Relaxed point defects in Li2MgHfO4 (I-4m2)

Each is one defect in a periodic cell, named by the atoms that it adds and removes. Nearby atoms may have rearranged, and its site needn't be the most stable one. Unless it was free, the lattice is the bulk crystal's, which may come from another functional.

One O vacancy (Hf16Li32Mg16O63), relaxed in r2SCAN:
127
Lattice="8.3562 8.3562 0 -8.3562 8.3562 0 0 -8.3562 8.976" pbc="T T T"
Hf 0 0.028 0.018
Hf -4.18 4.18 0.02
Hf 0 4.15 0.018
Hf 4.18 4.18 0.02
Hf -4.176 8.355 0.02
Hf 0 8.354 0.022
Hf 4.176 8.355 0.02
Hf 0 12.537 0.022
O -4.178 6.267 0.168
O 0 6.263 0.172
O 4.178 6.267 0.168
O -4.174 10.445 0.173
O 0 10.445 0.168
O 4.174 10.445 0.173
O 0 14.628 0.172
Li -2.145 2.089 0.321
Li 2.145 2.089 0.321
Li -6.276 6.271 0.265
Li -2.08 6.264 0.265
Li 2.08 6.264 0.265
Li 6.276 6.271 0.265
Li -2.089 10.445 0.271
Li 2.089 10.445 0.271
O 0 0.004 2.104
O -4.181 4.18 2.109
O 0 4.174 2.104
O 4.181 4.18 2.109
O -4.175 8.354 2.109
O 0 8.357 2.111
O 4.175 8.354 2.109
O 0 12.534 2.111
Mg 0 -2.085 2.25
Mg 0 2.089 2.233
Mg 0 6.263 2.25
Li -2.088 0.002 2.251
Li 2.088 0.002 2.251
Mg -4.185 2.089 2.257
Mg 4.185 2.089 2.257
Li -6.266 4.182 2.253
Li -2.088 4.176 2.251
Li 2.088 4.176 2.251
Li 6.266 4.182 2.253
Mg -4.178 6.267 2.256
Mg 4.178 6.267 2.256
Li -2.09 8.352 2.253
Li 2.09 8.352 2.253
Mg 0 10.445 2.251
O -2.107 2.089 2.407
O 2.107 2.089 2.407
O -6.267 6.271 2.401
O -2.089 6.264 2.401
O 2.089 6.264 2.401
O 6.267 6.271 2.401
O -2.088 10.445 2.391
O 2.088 10.445 2.391
Li 0 0.001 4.236
Li -4.176 4.18 4.24
Li 0 4.177 4.236
Li 4.176 4.18 4.24
Li -4.181 8.355 4.24
Li 0 8.356 4.217
Li 4.181 8.355 4.24
Li 0 12.535 4.217
O 0 -2.089 4.335
O -4.178 2.089 4.339
O 0 2.089 4.328
O 4.178 2.089 4.339
O -4.178 6.267 4.343
O 0 6.267 4.335
O 4.178 6.267 4.343
O 0 10.445 4.342
Hf -2.087 -2.091 4.491
Hf 2.087 -2.091 4.491
Hf -2.086 2.089 4.488
Hf 2.086 2.089 4.488
Hf -2.087 6.269 4.491
Hf 2.087 6.269 4.491
Hf -2.093 10.445 4.479
Hf 2.093 10.445 4.479
O -2.088 -0.001 4.576
O 2.088 -0.001 4.576
O -6.269 4.178 4.565
O -2.088 4.179 4.576
O 2.088 4.179 4.576
O 6.269 4.178 4.565
O -2.087 8.356 4.565
O 2.087 8.356 4.565
O -2.082 -2.096 6.523
O 2.082 -2.096 6.523
O -6.247 2.089 6.5
O -2.089 2.089 6.521
O 2.089 2.089 6.521
O 6.247 2.089 6.5
O -2.082 6.274 6.523
O 2.082 6.274 6.523
Li -4.178 -2.089 6.742
Li 4.178 -2.089 6.742
Mg -6.266 0.013 6.743
Mg -2.088 0 6.742
Mg 2.088 0 6.742
Mg 6.266 0.013 6.743
Li -4.176 2.089 6.732
Li 4.176 2.089 6.732
Mg -6.266 4.165 6.743
Mg -2.088 4.178 6.742
Mg 2.088 4.178 6.742
Mg 6.266 4.165 6.743
Li 0 10.445 6.669
Li 0 -2.087 6.759
Li 0 2.089 6.755
Li 0 6.265 6.759
O 0 -4.214 6.976
O -4.177 -0.004 6.966
O 0 -0.001 6.968
O 4.177 -0.004 6.966
O -4.177 4.182 6.966
O 0 4.179 6.968
O 4.177 4.182 6.966
O 0 8.392 6.976
O -2.085 -4.196 8.917
O 2.085 -4.196 8.917
O -6.272 0.018 8.917
O -2.089 -0.003 8.914
O 2.089 -0.003 8.914
O 6.272 0.018 8.917
O -2.089 4.181 8.914
O 2.089 4.181 8.914
